Relaxed point defects in La3TaO7 (Cmcm)

Each is one defect in a periodic cell, named by the atoms that it adds and removes. Nearby atoms may have rearranged, and its site needn't be the most stable one. Unless it was free, the lattice is the bulk crystal's, which may come from another functional.

Mn in place of one Ta atom (La18MnO42Ta5, charge +1, atomic moments summing to 1.1 μB), loosely relaxed in r2SCAN:
66
Lattice="5.5993 -3.7894 7.778 -5.5993 -3.7894 7.778 0 -7.5788 -7.778" pbc="T T T"
La 0.019 -7.385 -3.873
La 2.528 -9.852 -1.997
La -2.51 -9.829 -1.991
O -1.422 -7.769 -1.993
O -0.002 -3.35 -1.975
O 1.501 -7.763 -1.949
O -1.406 -5.23 -0.253
O 1.447 -5.193 -0.251
Ta 0.006 -11.35 0.043
La 0.016 -7.642 0.013
Ta 0.007 -3.871 -0.014
La -0.043 -0.312 0.052
O -1.391 -9.925 0.221
O 1.416 -9.941 0.226
O -4.14 -11.133 1.857
La -3.093 -9.034 1.916
O 1.501 -7.408 1.932
O 0.013 -4.301 1.931
O 0.002 -11.82 1.952
O 4.126 -11.213 1.953
La 3.089 -9.122 1.957
O -1.433 -7.388 1.964
La -2.513 -5.299 1.99
La 2.541 -5.308 1.993
O -1.456 -10.03 3.608
O -4.183 -6.212 3.617
O 4.181 -6.189 3.621
O -1.467 -2.525 3.612
O 1.415 -2.455 3.607
O 1.384 -9.99 3.669
La 0.022 -7.54 3.901
Ta 0.002 -3.812 3.903
Ta -0.033 -11.347 3.972
O -1.378 -12.84 4.136
O -4.237 -9.016 4.082
O 4.213 -9.012 4.116
O -1.367 -5.266 4.148
O 1.373 -5.271 4.146
O 1.368 -12.794 4.168
La -2.507 -9.832 5.833
O -1.47 -7.749 5.835
La 3.051 -6.101 5.838
La -3.062 -6.04 5.822
O 0.009 -3.324 5.82
O -0.108 -10.853 5.868
La 2.475 -9.926 5.892
O 1.457 -7.809 5.897
O 4.11 -4 5.852
O -4.142 -3.94 5.893
O 1.535 -12.137 7.446
O -1.185 -12.695 7.481
O -1.385 -5.184 7.531
O 1.381 -5.188 7.53
Mn -0.136 -11.344 7.803
La -0.025 -7.409 7.77
O -4.238 -6.178 8.025
O 4.214 -6.206 8.036
O 1.366 -10.113 8.135
O -1.227 -9.975 8.07
O -0.07 -11.849 9.639
O -1.476 -7.37 9.721
O 1.438 -7.41 9.704
La -2.545 -5.282 9.734
La 2.507 -5.322 9.758
Ta -0.013 -11.34 11.616
La -0.013 -7.478 11.7

Mn in place of one Ta atom (La48MnO112Ta15, charge -1, atomic moments summing to 2.9 μB), loosely relaxed in r2SCAN:
176
Lattice="0 15.1577 0 0 0 -15.556 -11.1987 7.5788 -7.778" pbc="T T T"
La -11.197 15.064 -23.321
O -9.735 7.771 -21.433
La -8.686 9.871 -21.44
O -9.73 15.317 -21.36
La -8.662 17.401 -21.414
O -11.197 18.389 -21.378
O -6.984 8.966 -19.705
O -9.804 12.761 -19.699
O -6.97 16.564 -19.705
O -9.815 20.341 -19.716
Ta -11.197 11.343 -19.514
Ta -11.197 18.916 -19.461
La -11.197 22.705 -19.494
La -11.196 15.129 -19.449
O -7.006 6.151 -19.198
O -9.803 9.948 -19.218
O -7.022 13.763 -19.189
O -9.792 17.535 -19.178
O -4.162 3.576 -17.504
O -9.745 7.372 -17.525
O -5.601 8.022 -17.502
La -8.148 9.088 -17.523
La -3.037 9.058 -17.495
O -4.125 11.142 -17.49
O -7.052 11.157 -17.507
O -11.196 11.802 -17.511
La -8.661 12.871 -17.506
O -9.74 14.949 -17.493
O -5.596 15.611 -17.503
La -8.134 16.662 -17.514
La -3.065 16.674 -17.508
O -7.068 18.742 -17.501
O -11.197 19.401 -17.505
La -8.661 20.457 -17.511
O -1.364 2.422 -15.84
O -6.987 6.133 -15.811
O -4.196 6.143 -15.809
O -1.362 9.809 -15.814
O -9.807 9.922 -15.813
O -6.986 13.726 -15.812
O -4.194 13.739 -15.82
O -9.805 17.518 -15.811
Mn -0.001 3.805 -15.551
Ta -5.597 7.55 -15.561
Ta -11.197 11.339 -15.562
La -5.593 11.347 -15.559
Ta -5.598 15.138 -15.558
La -5.604 18.943 -15.566
O -1.353 5.135 -15.274
O -6.994 8.95 -15.309
O -4.206 8.951 -15.299
O -1.478 12.539 -15.262
O -9.801 12.74 -15.303
O -6.993 16.539 -15.304
O -4.201 16.543 -15.305
O -9.806 20.332 -15.306
La -2.512 2.295 -13.66
O -0.001 3.303 -13.663
O -1.461 15.351 -13.655
O -4.168 3.957 -13.604
La -8.139 6.021 -13.605
La -3.032 6.01 -13.617
O -5.603 7.074 -13.614
O -9.748 7.728 -13.612
O -1.465 7.74 -13.583
La -8.67 9.806 -13.61
La -2.535 9.824 -13.637
O -11.195 10.873 -13.599
O -7.063 11.518 -13.618
O -4.152 11.536 -13.613
La -8.139 13.587 -13.6
La -3.032 13.602 -13.634
O -5.601 14.656 -13.617
O -9.741 15.302 -13.611
La -8.66 17.374 -13.614
O -7.075 19.1 -13.614
O -1.388 5.187 -11.921
O -7.008 8.944 -11.929
O -4.224 8.983 -11.926
O -9.82 12.753 -11.9
O -1.379 12.765 -11.939
O -6.99 16.54 -11.926
O -4.21 16.54 -11.926
O -9.814 20.347 -11.909
Ta -5.595 7.55 -11.674
La -5.594 11.351 -11.672
Ta -5.597 15.123 -11.672
La -5.615 18.876 -11.67
O -1.398 2.374 -11.439
O -6.978 6.135 -11.41
O -4.176 6.182 -11.409
O -9.787 9.944 -11.405
O -1.406 9.959 -11.401
O -6.987 13.724 -11.415
O -4.196 13.725 -11.42
O -9.799 17.532 -11.408
O -4.146 3.578 -9.729
La -2.535 5.29 -9.729
O -9.734 7.383 -9.71
O -1.456 7.368 -9.716
O -5.6 8.034 -9.725
La -8.133 9.097 -9.731
La -3.062 9.082 -9.736
O -7.035 11.156 -9.724
O -4.128 11.162 -9.724
La -8.717 12.802 -9.663
La -2.535 12.877 -9.736
O -9.737 14.903 -9.734
O -1.452 14.951 -9.747
O -5.595 15.601 -9.724
La -8.161 16.634 -9.718
La -3.049 16.668 -9.744
O -7.075 18.721 -9.713
O -11.196 19.385 -9.71
La -8.662 20.455 -9.703
O -9.836 10.002 -8.061
O -1.39 2.344 -8.034
O -4.212 6.146 -8.035
O -7.003 6.16 -8.043
O -1.389 9.935 -8.033
O -7.001 13.723 -8.032
O -4.21 13.711 -8.034
O -9.836 17.386 -8.035
La 0.001 7.547 -7.782
Ta -5.599 7.558 -7.781
Ta 0.001 11.346 -7.787
La -5.592 11.363 -7.788
Ta -5.6 15.128 -7.783
La 0.001 15.147 -7.796
Ta -11.197 18.852 -7.791
La -5.604 18.921 -7.782
O -1.396 5.16 -7.524
O -6.996 8.963 -7.526
O -4.203 8.959 -7.527
O -9.846 12.714 -7.497
O -1.394 12.75 -7.529
O -6.991 16.53 -7.521
O -4.203 16.528 -7.531
O -9.719 20.12 -7.485
La -8.164 6.024 -5.857
La -2.527 2.227 -5.833
O -4.136 3.937 -5.841
La -3.061 6.006 -5.821
O -5.598 7.077 -5.839
O -1.456 7.721 -5.831
La -2.537 9.794 -5.838
O -0.001 10.877 -5.832
O -7.029 11.534 -5.828
O -4.121 11.52 -5.835
La -8.164 13.587 -5.842
La -3.059 13.6 -5.828
O -5.594 14.653 -5.836
O -1.451 15.306 -5.84
O -7.046 19.114 -5.837
O -4.186 16.519 -4.15
O -1.393 5.157 -4.126
O -4.204 8.957 -4.148
O -1.373 12.781 -4.13
Ta -5.601 7.543 -3.894
La 0.001 7.456 -3.885
La -5.583 11.297 -3.893
Ta 0.001 11.334 -3.889
Ta -5.602 15.128 -3.896
La -0.003 15.074 -3.892
La -5.605 18.926 -3.895
Ta 0 3.746 -3.828
O -1.392 2.343 -3.632
O -4.216 6.14 -3.637
O -1.409 9.967 -3.63
O -4.22 13.71 -3.632
O -1.461 7.325 -1.958
O -0.003 4.234 -1.896
La -2.483 5.225 -1.884
La -2.535 12.874 -1.925
O -1.466 14.959 -1.927
La 0.001 0.347 -0.062

Ba in place of one La atom (BaLa17O42Ta6, charge -1), loosely relaxed in r2SCAN:
66
Lattice="5.5993 -3.7894 7.778 -5.5993 -3.7894 7.778 0 -7.5788 -7.778" pbc="T T T"
La 0.014 -7.741 -3.906
Ta -0.002 -3.821 -3.893
La -2.544 -9.84 -1.95
O -1.427 -7.78 -1.958
O 1.452 -7.791 -1.956
La 2.555 -9.852 -1.949
O 0.013 -3.278 -1.934
O -4.144 -8.822 -0.289
O 4.15 -8.841 -0.286
O -1.358 -5.296 -0.273
O 1.362 -5.299 -0.272
Ba -5.596 -11.363 -0.005
La 0.002 -7.518 -0.022
Ta 0.003 -3.832 -0.02
O -1.406 -9.997 0.262
O 1.406 -9.987 0.261
O -1.471 -7.385 1.93
O 1.467 -7.376 1.931
La -2.53 -5.302 1.922
La 2.529 -5.3 1.924
O 0.007 -4.319 1.945
O 0.015 -11.841 1.959
La -3.045 -9.112 1.956
La 3.039 -9.104 1.963
O -4.027 -11.185 2.113
O 4.032 -11.176 2.129
O -1.369 -9.87 3.632
O 1.334 -9.825 3.636
O -4.219 -6.178 3.605
O 4.238 -6.14 3.603
O -1.38 -2.424 3.625
O 1.394 -2.425 3.628
Ta 0 -11.324 3.885
La -0.007 -7.636 3.873
Ta 0.003 -3.852 3.887
O -1.391 -5.223 4.14
O 1.387 -5.238 4.146
O -1.416 -12.649 4.176
O 1.494 -12.553 4.197
O -4.202 -8.942 4.18
O 4.131 -8.865 4.201
O -4.042 -3.998 5.654
O 4.04 -4.018 5.668
O -0.016 -10.817 5.84
La -2.538 -9.877 5.825
La 2.53 -9.894 5.815
O -1.466 -7.787 5.836
O 1.452 -7.795 5.847
La -3.038 -6.066 5.818
La 3.048 -6.093 5.812
O 0.002 -3.325 5.831
O -1.387 -5.202 7.521
O 1.405 -5.189 7.516
Ta -0.006 -11.32 7.776
La -0.004 -7.632 7.776
Ta 0.005 -3.796 7.769
O -1.372 -9.872 8.042
O 1.364 -9.869 8.04
O -4.134 -6.34 8.072
O 4.139 -6.346 8.072
O -0.011 -11.866 9.72
O -1.454 -7.402 9.729
O 1.451 -7.4 9.738
La -2.507 -5.331 9.732
La 2.52 -5.338 9.734
La -0.012 -7.803 11.624

Ba in place of one La atom (BaLa17O42Ta6, charge +1), loosely relaxed in r2SCAN:
66
Lattice="5.5993 -3.7894 7.778 -5.5993 -3.7894 7.778 0 -7.5788 -7.778" pbc="T T T"
La 0.079 -7.846 -3.848
La -2.51 -9.797 -1.97
O 0.161 -3.235 -1.956
La 2.63 -9.94 -1.917
O 1.569 -7.956 -1.904
O -1.367 -7.701 -1.885
O 4.209 -8.9 -0.288
O -4.086 -8.748 -0.278
O 1.21 -5.412 -0.31
O -1.711 -4.489 -0.347
Ta 0.135 -3.912 -0.098
La 0.096 -7.934 0.044
Ba -5.358 -11.177 0.106
O -1.36 -9.965 0.249
O 1.439 -10.116 0.269
O -1.44 -7.383 1.826
O -0.027 -11.884 1.948
La -2.535 -5.307 1.882
O -0.086 -4.238 1.867
La -3.021 -9.099 1.98
La 3.1 -9.138 1.989
O 1.502 -7.435 1.95
La 2.591 -5.36 1.952
O -3.937 -11.19 2.248
O 4.113 -11.164 2.256
O -4.165 -6.171 3.541
O -1.392 -9.968 3.635
O 1.362 -9.948 3.611
O 1.454 -2.501 3.641
O -1.347 -2.421 3.619
O 4.327 -5.93 3.668
Ta 0.015 -11.38 3.882
La -0.042 -7.626 3.855
Ta -5.555 -7.542 3.865
Ta 0.005 -3.869 3.868
O -1.359 -5.27 4.091
O 1.385 -5.286 4.088
O -1.284 -12.897 4.203
O 1.519 -12.619 4.152
O -4.281 -8.965 4.185
O 3.985 -8.545 4.269
O -4.072 -3.923 5.613
La 3.027 -6.414 5.676
O -0.036 -10.871 5.822
La -2.541 -9.889 5.801
La 2.497 -9.915 5.807
O 1.307 -7.893 5.756
O -1.549 -7.793 5.816
La -3.04 -6.004 5.79
O 0.015 -3.362 5.811
O 3.751 -4.346 6.618
O 1.192 -5.398 7.526
O -1.544 -5.118 7.506
O 4.027 -5.444 7.61
La -0.016 -7.65 7.737
Ta -0.023 -3.908 7.737
Ta -0.012 -11.312 7.768
O -1.424 -9.91 8.009
O 1.332 -9.836 8.014
O -4.186 -6.322 8.093
O -0.046 -11.846 9.725
O -1.435 -7.432 9.674
La 2.513 -5.236 9.678
O 1.503 -7.351 9.757
La -2.497 -5.379 9.765
La 0.091 -7.652 11.537

Ba in place of one La atom (BaLa17O42Ta6, charge +3), loosely relaxed in r2SCAN:
66
Lattice="5.5993 -3.7894 7.778 -5.5993 -3.7894 7.778 0 -7.5788 -7.778" pbc="T T T"
La -0.154 -7.765 -3.904
La 2.497 -9.698 -1.961
O 1.308 -7.607 -2.001
O -0.06 -3.321 -1.976
La -2.559 -9.921 -1.911
O -1.57 -7.816 -1.9
O 3.77 -8.346 -0.394
O 1.458 -5.085 -0.257
O -1.357 -5.217 -0.224
Ta -0.009 -11.327 0.01
La -0.015 -7.585 0.023
Ta -0.022 -3.779 0.004
La 0.023 -0.15 -0.031
O -1.392 -9.962 0.214
O 1.366 -9.904 0.218
Ba -3.206 -8.873 1.804
O -4.329 -11.2 1.935
O 4.076 -11.205 1.879
La 2.974 -9.137 1.881
O 1.586 -7.31 1.946
O -0.011 -4.216 1.943
O 0.035 -11.779 1.98
O -1.211 -7.296 1.976
La -2.516 -5.368 1.957
La 2.55 -5.205 1.951
O 1.267 -9.842 3.637
O 1.377 -2.359 3.635
O -2.892 -10.712 3.713
O -1.62 -10.108 3.657
O -3.981 -6.945 3.653
O 4.271 -5.928 3.67
O -1.396 -2.351 3.659
Ta 5.383 -7.418 3.847
Ta 0.154 -11.441 3.943
La 0.085 -7.423 3.933
Ta -0.009 -3.78 3.902
O 1.37 -5.201 4.138
O -1.274 -12.786 4.177
O 1.48 -12.757 4.161
O 4.407 -9.061 4.154
O -1.424 -5.152 4.158
O -4.16 -4.067 5.71
O 0.038 -10.779 5.81
O -1.453 -7.799 5.775
La -3.055 -6.107 5.845
O 0.025 -3.31 5.832
La 2.581 -9.777 5.881
O 1.517 -7.712 5.917
La 2.977 -5.915 5.904
O 4.086 -3.837 5.938
La -2.479 -9.876 6.153
O 0.95 -12.952 7.38
O -1.394 -5.176 7.529
O 1.381 -5.185 7.567
Ta -0.054 -11.335 7.763
La -0.045 -7.46 7.809
O 4.183 -6.17 8.017
O -4.251 -6.111 8.021
O 1.571 -10.259 8.083
O -1.178 -9.617 8.081
O -0.289 -11.768 9.697
La 2.563 -5.408 9.677
La -2.555 -5.204 9.745
O 1.433 -7.483 9.8
O -1.505 -7.242 9.768
La -0.083 -7.353 11.715

Ba in place of one La atom (BaLa17O42Ta6, charge +2, atomic moments summing to 0.9 μB), loosely relaxed in r2SCAN:
66
Lattice="5.5993 -3.7894 7.778 -5.5993 -3.7894 7.778 0 -7.5788 -7.778" pbc="T T T"
La -0.321 -7.911 -3.735
O 1.379 -7.626 -2.052
La 2.441 -9.73 -1.958
O 0.052 -3.316 -1.975
La -2.679 -9.927 -1.916
O -1.558 -7.875 -1.671
O 3.819 -8.477 -0.385
O 1.494 -5.078 -0.283
O -1.332 -5.133 -0.241
La 0.181 -7.278 -0.005
Ta 0.021 -3.725 -0.01
La -0.032 -0.133 -0.049
O 1.171 -9.862 0.236
O -1.776 -10.614 0.268
Ba -2.909 -8.797 1.689
O 4.155 -11.247 1.891
La 3.025 -9.174 1.893
O -1.086 -7.148 1.908
La 2.626 -5.237 1.92
O 0.045 -4.204 1.933
O 0.071 -11.85 1.952
O 1.683 -7.32 1.993
La -2.501 -5.331 1.986
O -4.213 -10.943 2.41
O -4.223 -10.083 3.476
O 1.531 -9.97 3.647
O -3.898 -6.956 3.635
O -1.507 -2.472 3.647
O 1.265 -2.276 3.645
O -1.236 -9.839 3.658
O 4.375 -5.933 3.663
Ta 5.461 -7.447 3.827
Ta 0.061 -11.264 3.861
La 0.062 -7.559 3.891
Ta 0 -3.818 3.876
O -1.426 -12.624 4.15
O 1.376 -12.789 4.163
O 4.357 -8.994 4.208
O -1.361 -5.233 4.151
O 1.46 -5.095 4.156
O -4.192 -4.103 5.705
O 0.11 -10.831 5.834
O -1.436 -7.834 5.767
La -2.996 -6.133 5.847
O -0.071 -3.299 5.831
La -2.355 -9.93 5.876
La 2.58 -9.801 5.903
O 1.531 -7.728 5.891
La 3.018 -5.949 5.866
O 4.094 -3.827 5.948
O 0.973 -13.022 7.448
O -1.246 -5.493 7.515
O 1.442 -5.15 7.52
Ta -0.024 -3.828 7.733
Ta -0.043 -11.364 7.761
La -0.025 -7.54 7.782
O -1.202 -9.694 8.019
O 4.209 -6.149 7.994
O 1.571 -10.258 8.108
O -4.239 -6.01 8.069
La -2.463 -5.187 9.649
O -0.251 -11.795 9.703
La 2.501 -5.369 9.716
O 1.431 -7.465 9.795
O -1.519 -7.21 9.805
La -0.095 -7.235 11.728

In in place of one Ta atom (InLa18O42Ta5, charge -2), loosely relaxed in r2SCAN:
66
Lattice="5.5993 -3.7894 7.778 -5.5993 -3.7894 7.778 0 -7.5788 -7.778" pbc="T T T"
La 0.001 -7.706 -3.916
O -1.464 -7.795 -1.997
O 1.464 -7.799 -1.997
La -2.534 -9.882 -1.909
La 2.535 -9.885 -1.909
O 0.003 -3.28 -1.9
O -4.119 -9.145 -0.261
O 4.121 -9.145 -0.261
O -1.341 -5.326 -0.268
O 1.337 -5.332 -0.266
Ta 0.001 -11.298 0.018
La 0.001 -7.578 0
Ta 0.001 -3.86 -0.017
O -1.338 -9.829 0.266
O 1.34 -9.829 0.268
O 0.001 -11.876 1.902
La -2.533 -5.278 1.911
La 2.534 -5.273 1.909
O -4.138 -11.191 1.955
O 4.136 -11.19 1.957
La -3.057 -9.09 1.952
La 3.057 -9.089 1.954
O -1.464 -7.364 1.995
O 1.467 -7.361 1.997
O 0 -4.336 1.966
O -1.45 -10.062 3.551
O 1.444 -10.054 3.552
O -4.225 -6.123 3.641
O 4.232 -6.118 3.64
O -1.389 -2.392 3.596
O 1.39 -2.391 3.597
Ta 0 -11.377 3.911
La 0.001 -7.461 3.913
Ta 0 -3.792 3.89
O -1.37 -12.825 4.138
O 1.374 -12.82 4.139
O -4.152 -8.887 4.228
O 4.146 -8.877 4.23
O -1.39 -5.188 4.182
O 1.392 -5.187 4.182
O -0.001 -10.747 5.734
La -2.545 -9.86 5.826
La 2.541 -9.858 5.825
O -1.461 -7.759 5.823
O 1.461 -7.756 5.824
La -3.08 -6.062 5.847
La 3.084 -6.062 5.845
O -4.156 -3.999 5.84
O 4.158 -3.999 5.838
O 0 -3.243 5.813
O -1.497 -4.967 7.458
O 1.5 -4.965 7.457
La -0.001 -14.879 7.749
In 0 -11.369 7.779
La 0.002 -7.858 7.808
O -1.48 -9.802 8.04
O 1.479 -9.803 8.04
O -4.097 -6.407 8.101
O 4.106 -6.398 8.099
O -1.441 -7.369 9.719
O 1.445 -7.371 9.719
La -2.516 -5.307 9.711
La 2.518 -5.308 9.71
O 0.001 -11.99 9.824
Ta 0.001 -11.359 11.646
La 0.001 -7.582 11.667

In in place of one Ta atom (InLa18O42Ta5), loosely relaxed in r2SCAN:
66
Lattice="5.5993 -3.7894 7.778 -5.5993 -3.7894 7.778 0 -7.5788 -7.778" pbc="T T T"
La -0.063 -7.547 -3.89
La 2.472 -9.812 -1.991
O 1.343 -7.75 -1.986
La -2.56 -9.886 -1.934
O -1.552 -7.779 -1.933
O -0.046 -3.298 -1.94
O 3.753 -8.243 -0.373
O 1.489 -5.101 -0.267
O -4.195 -9.32 -0.234
O -1.299 -5.279 -0.247
Ta 0.005 -11.341 0.022
La -0.065 -7.575 0.004
Ta 0.006 -3.815 -0.021
O -1.297 -9.874 0.249
O 1.494 -10.061 0.269
O 4.188 -11.107 1.831
O -0.047 -11.859 1.942
O -1.556 -7.376 1.934
La -2.56 -5.269 1.937
O 0.034 -4.276 1.946
La -3.039 -9.188 1.978
La 3.065 -9.039 1.969
O 1.344 -7.409 1.992
La 2.472 -5.349 1.991
O -4.083 -11.268 2.053
O 1.501 -10.067 3.543
O -1.328 -9.903 3.625
O 4.168 -6.251 3.597
O -4.255 -6.108 3.621
O -1.362 -2.359 3.613
O 1.432 -2.424 3.635
Ta 0.031 -11.363 3.927
Ta -5.567 -7.586 3.851
La -0.069 -7.618 3.886
Ta -0.005 -3.787 3.889
O 1.442 -5.137 4.148
O 1.343 -12.837 4.16
O -1.434 -12.694 4.182
O 4.271 -9.043 4.153
O -4.099 -8.881 4.237
O -1.358 -5.219 4.167
O 1.513 -7.677 5.722
O 0.092 -10.744 5.772
La -2.533 -9.908 5.809
La 2.56 -9.759 5.8
La -3.045 -6.142 5.819
La 3.099 -5.972 5.813
O -4.104 -4.076 5.771
O 0.032 -3.3 5.834
O 4.172 -3.869 5.913
O -1.411 -7.839 5.95
O 1.376 -5.237 7.534
O -1.414 -5.132 7.495
La 0.157 -7.4 7.748
In 0.286 -11.368 7.777
La -5.446 -3.968 7.813
O 1.404 -9.627 8.013
O -4.221 -6.132 8.023
O 4.187 -6.232 8.062
O -1.851 -10.704 8.153
O -1.432 -7.498 9.642
La -2.501 -5.395 9.745
La 2.555 -5.223 9.736
O 0.093 -11.989 9.784
O 1.498 -7.29 9.786
La 0.046 -7.579 11.665

In in place of one Ta atom (InLa18O42Ta5, charge -1, atomic moments summing to 0.9 μB), loosely relaxed in r2SCAN:
66
Lattice="5.5993 -3.7894 7.778 -5.5993 -3.7894 7.778 0 -7.5788 -7.778" pbc="T T T"
La -0.07 -7.654 -3.901
La 2.501 -9.834 -1.973
O 1.372 -7.749 -1.98
La -2.585 -9.886 -1.91
O -1.529 -7.792 -1.936
O -0.068 -3.271 -1.918
O 3.919 -8.666 -0.418
O -1.318 -5.273 -0.259
O 1.452 -5.106 -0.271
O -4.17 -9.282 -0.224
Ta -0.019 -11.351 0.012
La -0.06 -7.569 0.001
Ta -0.016 -3.802 -0.011
O 1.46 -10.062 0.275
O -1.316 -9.882 0.262
O 4.192 -11.13 1.848
O -0.069 -11.882 1.921
La 3.106 -9.025 1.906
O -1.53 -7.366 1.936
La -2.583 -5.271 1.914
La -3.05 -9.159 1.985
O 1.374 -7.41 1.986
La 2.501 -5.327 1.973
O 0.006 -4.282 1.953
O -4.094 -11.241 2.064
O 1.578 -10.197 3.482
O -1.303 -9.899 3.616
O 4.17 -6.234 3.624
O -4.286 -6.04 3.627
O -1.382 -2.352 3.619
O 1.39 -2.402 3.619
Ta 0.029 -11.367 3.914
Ta -5.569 -7.582 3.866
La -0.072 -7.55 3.894
Ta -0.023 -3.791 3.89
O 1.312 -12.896 4.153
O -1.44 -12.698 4.156
O 4.295 -9.036 4.163
O -1.373 -5.23 4.161
O 1.417 -5.136 4.168
O -4.007 -8.725 4.303
O 0.132 -10.73 5.734
O 1.505 -7.704 5.71
La 2.552 -9.787 5.793
La -3.081 -6.171 5.813
La 3.089 -5.997 5.821
O -4.106 -4.08 5.801
O -0.001 -3.293 5.829
La -2.497 -9.924 5.871
O -1.404 -7.822 5.935
O 4.179 -3.92 5.891
O 1.349 -5.245 7.522
O -1.453 -5.123 7.479
In 0.161 -11.367 7.778
La 0.133 -7.469 7.754
La -5.469 -3.895 7.802
O 1.43 -9.665 8.002
O -4.248 -6.125 8.033
O 4.147 -6.244 8.08
O -1.687 -10.291 8.196
O -1.426 -7.447 9.664
La -2.513 -5.37 9.735
La 2.513 -5.199 9.737
O 0.137 -12.001 9.824
O 1.494 -7.29 9.755
La 0.05 -7.591 11.663

Sr in place of one La atom (La17O42SrTa6, charge -1), loosely relaxed in r2SCAN:
66
Lattice="5.5993 -3.7894 7.778 -5.5993 -3.7894 7.778 0 -7.5788 -7.778" pbc="T T T"
La 0.017 -7.759 -3.951
Ta 0.002 -3.798 -3.895
O -1.428 -7.775 -1.969
O 1.464 -7.801 -1.989
La 2.551 -9.87 -1.943
La -2.555 -9.838 -1.945
O 0.04 -3.308 -1.926
O 4.174 -8.89 -0.275
O -4.155 -8.83 -0.292
O 1.329 -5.361 -0.259
O -1.388 -5.264 -0.266
La 0.011 -7.526 -0.027
Ta 0 -3.834 -0.012
O 1.364 -9.922 0.249
O -1.438 -10.03 0.265
O 0.039 -11.837 1.95
La -3.066 -9.135 1.936
O -1.471 -7.404 1.936
La -2.545 -5.328 1.939
La 2.526 -5.283 1.92
O -4.097 -11.208 1.979
O 4.075 -11.171 2.026
La 3.041 -9.108 1.953
O 1.474 -7.372 1.957
O -0.026 -4.329 1.955
O -1.393 -9.926 3.618
O 1.34 -9.854 3.641
O -4.215 -6.15 3.639
O 4.253 -6.105 3.636
O -1.374 -2.39 3.622
O 1.391 -2.415 3.619
Ta 0 -11.35 3.885
La 0.001 -7.653 3.881
Ta -0.006 -3.841 3.889
O -4.212 -8.953 4.146
O -1.388 -12.718 4.156
O 1.479 -12.609 4.182
O 4.129 -8.849 4.186
O -1.412 -5.193 4.16
O 1.395 -5.204 4.153
O -0.037 -10.835 5.832
La -2.566 -9.859 5.817
La 2.534 -9.882 5.822
O -1.473 -7.786 5.828
La 3.064 -6.074 5.827
La -3.047 -6.044 5.848
O -4.096 -3.986 5.8
O 4.096 -4.003 5.765
O -0.009 -3.314 5.83
O 1.455 -7.784 5.851
O -1.351 -5.226 7.527
O 1.452 -5.129 7.501
Sr -0.036 -15.086 7.762
Ta -0.013 -11.331 7.769
La -0.004 -7.651 7.785
Ta 0.01 -3.787 7.769
O -1.387 -9.883 8.031
O 1.351 -9.873 8.032
O -4.062 -6.447 8.101
O 4.212 -6.278 8.058
O -0.018 -11.831 9.719
O 1.467 -7.397 9.736
La -2.517 -5.327 9.71
La 2.543 -5.333 9.71
O -1.436 -7.399 9.75
La -0.001 -7.73 11.672

Sr in place of one La atom (La17O42SrTa6, charge +1), loosely relaxed in r2SCAN:
66
Lattice="5.5993 -3.7894 7.778 -5.5993 -3.7894 7.778 0 -7.5788 -7.778" pbc="T T T"
Ta -0.005 -3.904 -3.871
La -0.028 -7.549 -3.848
La -2.602 -9.952 -1.956
La 2.503 -9.786 -1.914
O -1.584 -7.862 -1.912
O -0.071 -3.328 -1.945
O 1.302 -7.768 -1.821
O 3.912 -8.556 -0.357
O 1.62 -4.898 -0.34
O -1.294 -5.265 -0.182
Ta 0.027 -3.823 0.016
La 0.054 -0.172 0.027
O -1.488 -10.13 0.145
La -0.092 -7.925 0.106
O 1.326 -10.001 0.267
Sr -3.272 -9.125 1.845
O 4.07 -11.201 1.902
La 3.017 -9.123 1.931
O 1.505 -7.333 1.867
La 2.611 -5.297 1.931
O -0.066 -11.824 1.992
O -4.247 -11.266 1.992
La -2.525 -5.376 1.976
O 0.081 -4.275 1.951
O -1.489 -7.457 2.14
O -0.905 -8.803 2.458
O 1.358 -10.029 3.641
O -4.202 -6.271 3.631
O 4.225 -6.206 3.646
O -1.411 -2.432 3.628
O 1.408 -2.359 3.685
Ta 0.139 -11.468 3.939
Ta 0.027 -3.771 3.895
La 0.153 -7.328 4.018
O 4.187 -9.061 4.147
O 1.178 -12.997 4.162
O -1.758 -11.786 4.165
O -4.232 -9.047 4.192
O -1.324 -5.225 4.167
O 1.446 -5.172 4.152
O -1.385 -7.89 5.726
O 0.147 -10.829 5.835
O -4.088 -4.158 5.813
O 4.161 -3.874 5.788
O 0.028 -3.369 5.841
La -2.536 -9.962 5.946
La 2.596 -9.816 5.908
O 1.54 -7.724 5.936
La -3.054 -6.252 5.874
La 3.104 -5.987 5.854
O 1.117 -12.95 7.44
O -1.336 -5.362 7.536
O 1.418 -5.213 7.568
Ta 0.005 -11.38 7.781
La -0.035 -7.576 7.804
Ta -0.035 -3.883 7.774
O -1.212 -9.749 8.033
O 4.212 -6.194 8.049
O -4.258 -6.072 8.043
O 1.564 -10.199 8.12
O -0.127 -11.886 9.713
O 1.519 -7.508 9.7
La 2.585 -5.395 9.694
La -2.587 -5.268 9.742
O -1.434 -7.318 9.877
La 0.082 -7.939 11.649
